Relaxed structures from a DFT study of an O vacancy holding one H in amorphous InGaZnO4

They can include metastable forms and reference structures, such as a clean host or a free molecule. Learned potentials proposed many of the starting structures, and made any amorphous part.

A periodic cell (Ga24HIn24O95Zn24, charge +1), relaxed in r2SCAN:
168
Lattice="12.8387 0 0 0 12.8387 0 0 0 12.8387" pbc="T T T"
O 2.443 6.09 0.126
O 12.627 9.367 0.119
In 12.665 12.638 0.152
O 6.606 3.728 0.27
O 9.814 6.538 0.436
In 6.571 12.214 0.375
Zn 11.454 2.853 0.533
O 7.112 9.985 0.549
Zn 3.103 10.576 0.47
O 9.934 9.689 0.582
In 0.811 7.66 0.683
In 8.488 8.184 0.687
In 1.642 2.393 0.8
Ga 5.18 2.744 0.828
Zn 9.392 11.532 0.927
O 2.743 8.568 0.987
O 5.415 0.972 1.077
O 4.985 6.193 1.093
O 1.519 11.634 1.281
Zn 8.266 3.616 1.36
O 4.797 11.17 1.429
O 11.22 11.932 1.55
O 12.648 1.532 1.56
Ga 3.43 5.232 1.59
Zn 11.648 10.001 1.714
Zn 10.967 6.039 1.933
O 10.92 4.085 1.994
O 7.947 12.226 2.038
O 1.933 4.043 2.104
O 2.663 1.208 2.345
O 12.811 6.691 2.334
Zn 4.251 12.798 2.273
O 4.603 3.657 2.414
In 6.254 9.956 2.509
O 7.631 8.213 2.626
O 7.541 2.331 2.68
O 7.619 5.181 2.659
Zn 6.086 6.747 2.68
Ga 3.144 8.155 2.804
Ga 1.716 12.46 2.9
Zn 11.723 0.387 2.961
O 2.929 6.317 3.087
Ga 8.295 0.77 3.204
O 4.907 8.456 3.203
O 10.082 6.79 3.51
O 11.375 9.366 3.52
O 10.156 1.401 3.556
In 3.009 2.811 3.63
Ga 10.798 3.184 3.559
In 0.797 5.168 3.628
O 1.746 9.01 3.578
In 6.348 3.747 3.656
Zn 9.351 8.538 3.679
Zn 0 8.125 3.826
O 3.193 11.896 3.943
Ga 8.78 5.685 4.011
O 0.382 12.761 4.065
O 5.51 5.651 4.338
O 12.396 3.553 4.419
O 6.093 10.675 4.448
O 9.499 4.051 4.537
O 4.386 1.878 4.829
O 2.405 4.368 4.839
O 8.156 0.024 4.884
Ga 3.687 5.712 4.891
Zn 2.228 10.31 4.876
O 0.164 6.634 5.029
Zn 5.119 9.044 5.18
O 9.073 9.557 5.229
Zn 4.148 0.001 5.384
In 11.053 10.113 5.521
Zn 9.811 0.72 5.61
O 6.911 3.227 5.592
O 3.752 7.371 5.642
Ga 7.048 11.596 5.7
O 11.014 12.152 5.734
O 8.15 5.85 5.802
O 0.569 10.361 5.977
Ga 8.593 3.734 6.112
O 3.663 10.011 6.225
In 0.168 12.428 6.188
In 6.097 6.238 6.43
O 5.807 0.012 6.495
O 10.287 2.444 6.502
In 12.325 3.24 6.481
O 6.325 8.277 6.502
In 4.996 2.844 6.564
O 4.409 4.868 6.66
O 0.532 1.528 6.812
Ga 0.003 6.408 6.791
Zn 8.152 8.935 6.771
O 2.632 12.64 6.848
O 0.772 4.719 7.164
H 8.466 1.032 7.292
O 11.407 9.027 7.258
O 7.407 10.724 7.32
Zn 9.336 6.119 7.402
In 3.019 8.18 7.356
O 11.243 5.775 7.573
O 0.943 7.729 7.691
Ga 3.256 11.127 7.659
Ga 6.952 0.797 7.762
Ga 2.029 1.257 7.845
O 3.235 2.582 7.753
O 8.724 4.198 7.905
Ga 0.213 9.781 7.877
In 2.604 4.511 8.129
O 6.173 2.416 8.187
O 12.51 11.578 8.228
O 8.884 7.771 8.251
Zn 5.986 9.776 8.295
O 2.091 9.916 8.467
In 9.876 2.312 8.562
O 6.285 6.045 8.604
O 3.043 6.411 8.714
O 4.562 8.533 8.856
O 11.866 3.143 8.988
Zn 10.511 8.803 8.956
O 4.514 11.209 8.969
Ga 11.742 4.995 9.19
In 6.96 3.993 9.321
O 7.091 0.085 9.42
Ga 4.742 6.74 9.366
O 10.24 0.493 9.527
O 1.374 0.769 9.486
Ga 0.974 7.583 9.623
Ga 11.361 11.873 9.599
O 0.472 5.811 9.714
O 12.602 9.007 9.737
O 10.011 10.555 9.866
In 8.011 7.405 10.143
O 7.113 9.384 10.056
Zn 5.308 12.629 10.072
O 8.612 2.706 10.172
O 2.219 3.658 10.203
Zn 3.53 9.802 10.179
In 8.091 11.316 10.177
O 5.252 3.979 10.542
O 3.979 1.044 10.649
In 0.197 2.169 10.599
O 10.588 5.22 10.584
O 7.739 5.384 10.812
Ga 2.431 0.055 10.877
Ga 3.831 2.911 10.87
O 10.035 8.037 10.851
O 2.043 8.179 11.028
O 4.572 6.574 11.158
Zn 0.751 10.003 11.25
O 2.44 11.119 11.338
O 12.134 11.437 11.28
Zn 9.153 4.209 11.416
O 6.096 11.399 11.385
In 9.476 1.257 11.465
In 1.272 5.117 11.546
Ga 10.849 6.64 11.748
Zn 10.883 9.755 11.678
O 11.519 1.355 11.848
Ga 6.21 9.459 11.794
O 4.399 9.251 11.914
O 1.417 0.961 12.098
O 7.041 7.641 12.088
O 8.586 12.358 12.101
In 6.039 5.499 12.163
O 12.586 6.481 12.22
Ga 3.497 7.623 12.244
O 0.277 3.49 12.297
O 3.575 3.119 12.744
O 9.474 2.944 12.836

A periodic cell (Ga24HIn24O95Zn24, charge +1), relaxed in HSE06:
168
Lattice="12.8387 0 0 0 12.8387 0 0 0 12.8387" pbc="T T T"
O 2.458 6.087 0.094
O 12.636 9.351 0.128
In 12.67 12.641 0.159
O 6.608 3.729 0.286
O 9.843 6.582 0.436
In 6.571 12.218 0.403
Zn 11.453 2.856 0.537
Zn 3.09 10.575 0.477
O 9.928 9.709 0.578
O 7.106 10.004 0.567
In 0.821 7.651 0.682
In 8.5 8.202 0.696
In 1.643 2.39 0.802
Ga 5.187 2.74 0.837
Zn 9.402 11.557 0.919
O 2.743 8.552 0.971
O 5.426 0.972 1.098
O 4.996 6.161 1.073
O 1.516 11.656 1.294
Zn 8.271 3.594 1.359
O 4.79 11.17 1.432
O 11.233 11.934 1.545
O 12.652 1.539 1.557
Ga 3.429 5.233 1.571
Zn 11.643 10.002 1.719
Zn 10.963 6.032 1.94
O 10.875 4.074 2
O 7.968 12.264 2.025
O 1.943 4.043 2.086
O 12.822 6.679 2.323
Zn 4.244 12.796 2.28
O 2.658 1.221 2.355
O 4.615 3.646 2.422
In 6.23 9.932 2.498
O 7.634 8.215 2.609
O 7.553 2.341 2.71
O 7.621 5.181 2.685
Zn 6.085 6.733 2.669
Ga 3.135 8.145 2.797
Ga 1.711 12.48 2.913
Zn 11.727 0.389 2.954
O 2.924 6.312 3.058
Ga 8.302 0.776 3.218
O 4.9 8.442 3.177
O 10.078 6.774 3.515
O 11.382 9.357 3.531
O 10.161 1.395 3.566
In 3.022 2.826 3.618
Ga 10.791 3.176 3.565
In 0.805 5.169 3.616
O 1.746 9.019 3.557
In 6.348 3.758 3.654
Zn 9.344 8.521 3.684
Zn 0.013 8.115 3.827
O 3.186 11.916 3.949
Ga 8.796 5.661 4.022
O 0.376 12.768 4.075
O 5.492 5.651 4.331
O 12.396 3.557 4.397
O 6.104 10.646 4.425
O 9.498 4.025 4.556
O 2.395 4.375 4.807
O 8.152 0.015 4.888
O 4.351 1.9 4.862
Ga 3.671 5.724 4.888
Zn 2.234 10.301 4.877
O 0.145 6.611 5.024
Zn 5.111 9.017 5.168
O 9.092 9.507 5.251
Zn 4.116 0.028 5.409
In 11.043 10.098 5.525
Zn 9.813 0.701 5.622
O 6.876 3.28 5.601
O 3.643 7.401 5.58
Ga 7.022 11.588 5.683
O 11.01 12.125 5.745
O 8.173 5.822 5.814
O 0.583 10.376 5.99
Ga 8.569 3.75 6.119
O 3.672 10.013 6.228
In 0.151 12.419 6.191
In 12.347 3.21 6.44
In 6.116 6.17 6.408
O 6.315 8.187 6.428
O 5.808 0.009 6.48
O 10.331 2.425 6.517
In 4.96 2.879 6.573
O 4.372 4.888 6.63
O 0.536 1.507 6.812
Ga 12.837 6.4 6.788
Zn 8.098 8.901 6.755
O 2.654 12.643 6.889
O 0.742 4.698 7.169
H 8.453 1.082 7.285
In 3.028 8.169 7.344
O 11.421 9.046 7.263
O 7.36 10.684 7.28
Zn 9.336 6.116 7.437
O 11.248 5.81 7.606
Ga 6.933 0.809 7.745
O 0.952 7.711 7.683
Ga 3.257 11.11 7.663
O 3.202 2.61 7.752
Ga 2.025 1.26 7.858
O 8.733 4.18 7.906
Ga 0.219 9.791 7.881
O 6.153 2.425 8.171
In 2.565 4.521 8.151
O 12.516 11.584 8.243
O 8.861 7.769 8.279
Zn 5.975 9.825 8.347
O 2.097 9.895 8.457
In 9.897 2.321 8.559
O 6.25 5.963 8.558
O 3.058 6.407 8.696
O 4.581 8.518 8.824
Zn 10.499 8.826 8.944
O 11.865 3.148 9.037
O 4.496 11.198 8.99
Ga 11.759 4.999 9.195
In 6.957 3.985 9.318
Ga 4.758 6.73 9.337
O 7.077 0.049 9.378
O 10.261 0.515 9.534
O 1.371 0.798 9.503
Ga 0.983 7.587 9.608
Ga 11.359 11.878 9.607
O 0.492 5.811 9.716
O 12.619 9.01 9.733
O 10 10.577 9.868
O 7.127 9.412 10.082
Zn 5.305 12.622 10.085
O 8.617 2.708 10.156
O 2.251 3.684 10.216
In 8.05 7.443 10.192
Zn 3.51 9.777 10.179
In 8.095 11.342 10.217
O 3.97 1.041 10.648
In 0.175 2.159 10.618
O 5.287 3.943 10.579
O 10.601 5.247 10.585
O 7.73 5.41 10.795
Ga 2.422 0.061 10.886
Ga 3.839 2.908 10.883
O 10.062 8.052 10.853
O 2.072 8.182 10.993
O 4.612 6.585 11.135
Zn 0.746 10.003 11.251
O 2.431 11.126 11.342
O 12.13 11.441 11.289
Zn 9.157 4.226 11.38
O 6.115 11.423 11.411
In 9.486 1.279 11.458
In 1.274 5.11 11.544
Zn 10.889 9.767 11.684
Ga 10.873 6.657 11.752
Ga 6.216 9.475 11.809
O 11.518 1.347 11.864
O 4.411 9.244 11.905
O 1.412 0.962 12.107
In 6.038 5.475 12.146
O 7.07 7.667 12.1
O 8.592 12.393 12.095
O 12.611 6.488 12.208
Ga 3.506 7.616 12.216
O 0.287 3.486 12.291
O 9.477 2.962 12.807
O 3.583 3.097 12.754

A periodic cell (Ga24HIn24O95Zn24, net moment 1 μB), relaxed in r2SCAN:
168
Lattice="12.8387 0 0 0 12.8387 0 0 0 12.8387" pbc="T T T"
O 2.359 6.137 0.11
O 12.639 9.412 0.135
O 9.437 2.895 0.161
O 6.575 3.709 0.247
In 12.688 12.608 0.157
In 6.574 12.188 0.35
O 9.781 6.527 0.475
O 9.964 9.595 0.503
O 7.096 9.976 0.477
Zn 3.147 10.643 0.466
Zn 11.457 2.855 0.602
In 0.763 7.68 0.71
In 8.427 8.15 0.701
Zn 9.432 11.42 0.744
In 1.664 2.369 0.835
Ga 5.142 2.773 0.871
O 2.708 8.619 0.952
O 5.47 1 1.052
O 4.92 6.114 1.065
O 1.58 11.689 1.274
O 4.833 11.213 1.428
Zn 8.083 3.516 1.516
Ga 3.316 5.226 1.522
O 11.216 11.918 1.547
O 12.696 1.497 1.568
Zn 11.595 9.976 1.716
O 8.089 12.127 1.929
Zn 10.857 6.092 2.039
O 1.863 4.055 2.117
O 11.168 4.151 2.081
O 2.774 1.264 2.402
O 4.561 3.788 2.36
O 12.74 6.733 2.356
O 7.754 5.191 2.498
In 6.226 9.864 2.473
Zn 4.49 12.827 2.45
O 7.787 8.444 2.642
Zn 5.884 5.477 2.67
O 7.654 2.092 2.804
Ga 3.093 8.236 2.762
Ga 1.847 12.504 2.889
Zn 11.871 0.338 2.969
Ga 8.708 0.622 2.972
O 2.868 6.386 3.021
O 4.74 8.667 3.303
O 10.341 1.403 3.538
In 3.126 2.919 3.645
Ga 10.83 3.237 3.605
In 0.701 5.134 3.614
O 1.651 9.023 3.556
O 11.3 9.383 3.559
O 10 6.811 3.673
Zn 9.341 8.639 3.721
Zn 12.778 8.118 3.852
Ga 8.66 5.651 3.998
O 3.242 11.859 3.972
O 0.498 12.7 4.077
In 6.387 1.421 4.371
O 6.198 10.7 4.407
O 12.397 3.548 4.522
O 9.463 4.034 4.537
O 5.392 5.55 4.524
O 8.249 0.037 4.748
Ga 3.596 5.856 4.745
O 2.412 4.445 4.845
Zn 2.184 10.309 4.845
O 4.31 1.905 5.029
O 0.122 6.615 5.036
Zn 5.112 9.153 5.175
O 8.949 9.833 5.269
In 11.045 10.179 5.533
Zn 4.123 12.749 5.472
Zn 9.849 0.804 5.615
Ga 7.461 11.308 5.554
O 6.918 2.922 5.706
O 3.764 7.366 5.734
O 11.039 12.216 5.664
O 8.027 5.752 5.816
O 0.533 10.355 5.985
Ga 8.492 3.736 6.083
O 5.985 0.088 6.234
O 3.612 10.047 6.228
In 0.194 12.438 6.192
In 5.976 6.337 6.44
O 10.289 2.465 6.539
O 6.328 8.373 6.516
In 12.307 3.253 6.578
In 4.958 3.037 6.697
O 0.517 1.53 6.833
Ga 12.797 6.39 6.798
Zn 8.187 8.933 6.855
O 2.618 12.664 6.881
O 4.426 4.974 7.072
O 0.771 4.744 7.193
O 11.324 9.041 7.231
H 8.501 1.02 7.285
Zn 9.281 6.056 7.368
In 2.953 8.221 7.367
O 7.472 10.761 7.358
O 11.197 5.747 7.595
Ga 6.952 0.807 7.68
O 0.871 7.756 7.663
Ga 3.192 11.129 7.684
O 3.18 2.642 7.812
Ga 2.011 1.299 7.869
O 8.654 4.162 7.91
Ga 0.151 9.762 7.877
In 2.564 4.587 8.233
O 8.895 7.725 8.217
Zn 5.971 9.794 8.244
O 12.462 11.569 8.203
O 6.125 2.369 8.271
O 2.035 9.929 8.486
In 9.826 2.309 8.587
O 6.323 6.213 8.714
O 2.901 6.536 8.845
O 4.518 8.581 8.84
O 4.514 11.255 8.919
O 11.839 3.144 8.998
Zn 10.502 8.748 8.97
Ga 11.669 4.994 9.238
O 7.079 0.067 9.33
In 6.944 3.975 9.363
Ga 4.684 6.792 9.382
O 1.338 0.777 9.494
O 10.238 0.497 9.551
Ga 0.999 7.568 9.608
Ga 11.35 11.871 9.606
O 0.403 5.821 9.728
O 12.566 8.978 9.722
O 10.018 10.531 9.858
O 7.097 9.379 10.001
Zn 5.315 12.683 10.046
In 7.92 7.352 10.082
In 8.085 11.31 10.093
O 8.607 2.701 10.239
O 2.173 3.69 10.244
Zn 3.559 9.861 10.179
O 5.195 4.033 10.522
O 3.963 1.076 10.619
In 0.164 2.17 10.632
O 10.573 5.118 10.687
O 9.99 7.962 10.806
Ga 2.425 0.082 10.872
Ga 3.799 2.936 10.877
O 7.731 5.336 10.852
O 1.989 8.244 11.041
O 4.512 6.604 11.173
Zn 0.772 9.994 11.243
O 2.456 11.15 11.321
O 6.082 11.418 11.333
O 12.163 11.434 11.261
In 9.476 1.259 11.517
Zn 9.09 4.172 11.578
In 1.175 5.128 11.575
Zn 10.916 9.68 11.619
Ga 6.21 9.461 11.741
Ga 10.787 6.607 11.777
O 11.507 1.349 11.898
O 4.394 9.279 11.9
O 7.01 7.626 12.046
O 8.58 12.326 12.02
O 1.412 0.972 12.098
In 5.999 5.51 12.152
O 12.536 6.528 12.223
Ga 3.437 7.676 12.225
O 0.254 3.475 12.336
O 3.539 3.118 12.743

A periodic cell (Ga24HIn24O95Zn24, net moment 1 μB), relaxed in HSE06:
168
Lattice="12.8387 0 0 0 12.8387 0 0 0 12.8387" pbc="T T T"
O 9.434 2.906 0.146
O 2.368 6.138 0.081
O 12.648 9.382 0.139
In 12.693 12.619 0.165
O 6.566 3.713 0.263
In 6.571 12.191 0.375
O 9.808 6.572 0.475
O 9.961 9.632 0.493
O 7.084 9.988 0.479
Zn 3.139 10.66 0.475
Zn 11.454 2.859 0.617
In 0.768 7.655 0.705
In 8.445 8.18 0.673
In 1.661 2.378 0.834
Zn 9.447 11.46 0.753
Ga 5.131 2.769 0.861
O 2.701 8.614 0.933
O 5.464 1 1.028
O 4.929 6.103 1.043
O 1.57 11.707 1.288
O 4.832 11.218 1.441
Zn 8.069 3.482 1.524
Ga 3.317 5.235 1.502
O 11.236 11.919 1.548
O 12.7 1.506 1.568
Zn 11.602 9.98 1.708
O 8.098 12.152 1.93
Zn 10.848 6.074 2.042
O 1.853 4.071 2.097
O 11.126 4.13 2.109
O 4.54 3.797 2.334
O 12.748 6.712 2.348
O 2.761 1.284 2.401
Zn 4.498 0.001 2.461
O 7.761 5.159 2.521
In 6.222 9.842 2.456
O 7.812 8.458 2.605
Zn 5.89 5.457 2.652
Ga 3.096 8.248 2.738
O 7.63 2.084 2.85
Ga 1.836 12.535 2.895
Zn 11.863 0.353 2.966
Ga 8.68 0.623 3.015
O 2.878 6.404 2.984
O 4.733 8.681 3.297
O 10.325 1.394 3.556
In 3.119 2.949 3.622
Ga 10.81 3.224 3.642
In 0.684 5.12 3.608
O 1.663 9.018 3.556
O 11.318 9.357 3.556
O 9.997 6.775 3.684
Zn 9.363 8.601 3.693
Zn 12.806 8.093 3.845
Ga 8.662 5.62 4.012
O 3.213 11.881 3.986
O 0.486 12.72 4.082
In 6.342 1.395 4.402
O 6.248 10.67 4.376
O 12.39 3.549 4.524
O 5.373 5.565 4.5
O 9.458 4.014 4.596
Ga 3.583 5.876 4.696
O 8.245 0 4.78
O 2.396 4.474 4.805
Zn 2.183 10.316 4.842
O 4.248 1.958 5.022
O 0.116 6.592 5.037
Zn 5.125 9.162 5.172
O 8.991 9.772 5.265
In 11.082 10.148 5.521
Ga 7.593 11.178 5.463
Zn 4.04 12.826 5.484
Zn 9.853 0.776 5.649
O 6.87 2.929 5.694
O 11.033 12.172 5.661
O 8.007 5.744 5.822
O 3.751 7.329 5.753
O 0.533 10.368 5.989
Ga 8.407 3.767 6.089
O 3.609 10.025 6.226
In 0.172 12.439 6.191
O 5.858 0.242 6.281
In 5.936 6.309 6.424
O 6.325 8.323 6.48
O 10.371 2.408 6.575
In 12.333 3.232 6.57
In 4.948 2.973 6.729
O 0.528 1.513 6.834
Ga 12.816 6.368 6.801
Zn 8.155 8.889 6.865
O 2.593 12.647 6.914
O 4.458 4.918 7.091
O 0.777 4.72 7.207
O 11.336 9.06 7.238
H 8.496 1.039 7.275
O 7.444 10.74 7.272
Zn 9.293 6.041 7.378
In 2.957 8.209 7.369
O 11.214 5.751 7.607
Ga 6.944 0.806 7.675
O 0.879 7.742 7.662
Ga 3.196 11.109 7.675
O 3.169 2.623 7.836
Ga 1.998 1.285 7.894
O 8.663 4.149 7.897
Ga 0.154 9.778 7.885
In 2.587 4.581 8.224
O 8.901 7.713 8.23
Zn 5.967 9.838 8.249
O 12.463 11.579 8.214
O 6.164 2.389 8.292
O 2.034 9.916 8.474
In 9.848 2.316 8.584
O 6.329 6.213 8.715
O 2.929 6.523 8.824
O 4.525 8.585 8.819
O 4.5 11.249 8.924
O 11.847 3.15 9.043
Zn 10.495 8.77 8.97
Ga 11.687 4.997 9.243
O 7.071 0.013 9.295
In 6.949 3.991 9.367
Ga 4.697 6.804 9.372
O 1.323 0.797 9.522
O 10.265 0.521 9.567
Ga 0.992 7.579 9.599
Ga 11.351 11.879 9.617
O 0.411 5.835 9.733
O 12.571 8.989 9.72
O 10.008 10.556 9.864
O 7.104 9.404 9.999
Zn 5.314 12.674 10.049
In 7.918 7.365 10.084
O 8.629 2.71 10.226
O 2.203 3.721 10.24
Zn 3.544 9.852 10.174
In 8.088 11.326 10.154
O 5.218 4.018 10.549
O 3.956 1.076 10.612
In 0.138 2.162 10.651
O 10.574 5.15 10.676
O 9.996 7.978 10.809
Ga 2.418 0.095 10.886
Ga 3.804 2.938 10.874
O 7.726 5.349 10.853
O 2.009 8.253 11.008
O 4.538 6.623 11.163
Zn 0.773 9.996 11.253
O 2.452 11.163 11.327
O 12.16 11.438 11.275
O 6.102 11.438 11.354
In 9.485 1.282 11.512
Zn 9.101 4.184 11.557
In 1.185 5.121 11.559
Zn 10.919 9.692 11.618
Ga 6.211 9.471 11.737
Ga 10.802 6.626 11.772
O 11.504 1.345 11.919
O 4.4 9.283 11.888
O 7.034 7.653 12.033
O 8.585 12.366 12.03
O 1.405 0.978 12.112
In 5.993 5.494 12.139
O 12.55 6.52 12.213
Ga 3.44 7.682 12.202
O 0.259 3.478 12.323
O 3.532 3.104 12.736

A periodic cell (Ga24HIn24O95Zn24, charge -1), relaxed in r2SCAN:
168
Lattice="12.8387 0 0 0 12.8387 0 0 0 12.8387" pbc="T T T"
O 9.509 2.914 0.097
O 2.467 6.103 0.129
O 12.574 9.378 0.173
In 6.567 12.134 0.223
In 12.659 12.629 0.211
O 6.681 3.764 0.331
O 9.806 6.638 0.486
O 6.997 9.916 0.457
Zn 3.079 10.647 0.518
Zn 11.495 2.867 0.616
Ga 5.169 2.805 0.7
In 0.831 7.693 0.68
In 8.439 8.264 0.704
O 9.86 9.807 0.708
O 5.548 1.046 0.806
In 1.702 2.36 0.807
O 2.761 8.607 0.98
O 4.995 6.335 1.087
Zn 9.332 11.683 1.242
O 1.512 11.655 1.325
Zn 8.16 3.072 1.426
O 4.763 11.288 1.38
O 12.728 1.552 1.556
Ga 3.456 5.298 1.596
O 11.226 11.987 1.67
Zn 11.618 10.05 1.761
Zn 10.938 6.109 1.977
O 1.91 4.059 2.071
O 11.116 4.181 2.051
O 4.579 3.794 2.226
O 7.606 11.907 2.208
O 12.797 6.784 2.345
Zn 4.662 0.184 2.374
O 2.833 1.193 2.369
In 6.218 10.078 2.497
Zn 6.077 6.793 2.74
O 7.62 8.357 2.667
Ga 3.109 8.187 2.821
O 7.515 5.276 2.861
Ga 1.917 12.432 2.945
Zn 11.872 0.496 3.023
O 7.46 2.209 2.972
O 2.883 6.352 3.059
O 4.879 8.531 3.208
Ga 7.015 0.424 3.437
O 10.046 6.855 3.535
O 1.691 9.064 3.542
O 10.421 1.571 3.632
In 3.054 2.897 3.553
Ga 10.848 3.332 3.631
In 0.792 5.228 3.591
Zn 9.347 8.625 3.622
O 11.284 9.392 3.58
In 6.235 3.788 3.738
Zn 12.82 8.168 3.85
O 3.236 11.745 4.048
Ga 8.742 5.777 4.127
O 0.525 12.762 4.079
O 5.403 5.741 4.404
O 12.426 3.7 4.507
O 4.749 2.456 4.579
O 6.125 10.596 4.635
O 9.551 4.194 4.686
O 2.357 4.382 4.807
Zn 4.949 12.419 4.838
Zn 2.206 10.294 4.924
O 8.086 12.681 4.944
Ga 3.623 5.709 4.997
O 0.124 6.67 5.042
Zn 9.812 0.692 5.234
Zn 5.031 8.905 5.191
O 8.945 9.624 5.301
O 3.466 7.42 5.572
In 11.076 10.098 5.583
Ga 7.652 11.007 5.608
O 10.985 12.13 5.719
O 6.931 3.765 5.796
O 8.249 6.403 5.843
O 0.5 10.279 5.983
Ga 8.701 3.498 6.172
In 0.176 12.406 6.169
O 3.667 9.967 6.267
O 5.441 0.455 6.525
O 10.263 2.364 6.522
In 12.299 3.277 6.516
In 6.196 5.95 6.455
In 4.901 2.692 6.591
O 6.191 8.125 6.568
O 4.319 4.835 6.716
Zn 8.13 8.417 6.677
Ga 0.025 6.376 6.795
O 0.362 1.517 6.904
O 2.302 12.537 6.922
H 8.329 1.261 7.107
O 0.808 4.714 7.172
O 11.354 8.973 7.281
Zn 9.41 6.001 7.41
In 2.973 8.16 7.388
O 7.459 10.582 7.431
Ga 6.871 0.862 7.607
O 11.293 5.681 7.594
Ga 3.22 11.155 7.616
O 3.127 2.516 7.726
O 0.902 7.706 7.735
Ga 1.903 1.212 7.866
O 8.779 4.175 7.922
Ga 0.194 9.742 7.898
In 2.61 4.477 8.14
Zn 5.913 9.52 8.127
O 6.145 2.477 8.222
O 12.432 11.517 8.23
O 8.967 7.652 8.314
O 2.068 9.899 8.473
In 9.895 2.273 8.606
O 6.274 5.973 8.638
O 2.995 6.383 8.774
O 4.483 8.47 8.887
O 4.499 11.174 8.908
Zn 10.535 8.767 9.026
O 11.841 3.143 9.068
O 7.108 0.091 9.236
Ga 11.718 4.988 9.273
In 6.976 3.953 9.38
Ga 4.721 6.684 9.378
O 1.295 0.749 9.535
O 10.215 0.462 9.555
In 7.96 11.111 9.574
Ga 11.32 11.836 9.614
Ga 0.976 7.555 9.661
O 0.453 5.79 9.768
O 12.583 8.976 9.755
O 9.934 10.544 9.838
O 7.055 9.191 9.924
Zn 5.333 12.608 9.953
Zn 3.494 9.822 10.149
O 8.658 2.692 10.238
O 2.233 3.646 10.189
In 8.059 7.309 10.166
O 3.965 0.982 10.561
In 0.175 2.149 10.65
O 5.294 3.901 10.646
O 10.544 5.275 10.642
Ga 3.833 2.853 10.814
Ga 2.409 0.026 10.872
O 7.758 5.324 10.852
O 10.033 8.093 10.932
O 2.001 8.155 11.089
O 4.586 6.536 11.176
O 6.253 11.338 11.165
Zn 0.682 9.981 11.285
O 2.386 11.094 11.342
O 12.042 11.411 11.322
In 9.476 1.199 11.512
Zn 9.168 4.185 11.529
In 1.304 5.1 11.576
Ga 6.22 9.417 11.664
Ga 10.861 6.69 11.816
O 4.41 9.251 11.835
Zn 10.733 9.856 11.78
O 11.516 1.334 11.897
O 1.424 0.92 12.123
O 7.076 7.594 12.07
In 6.095 5.546 12.234
O 0.294 3.478 12.305
O 12.595 6.466 12.264
Ga 3.536 7.638 12.26
O 8.578 12.531 12.476
O 3.533 3.057 12.665
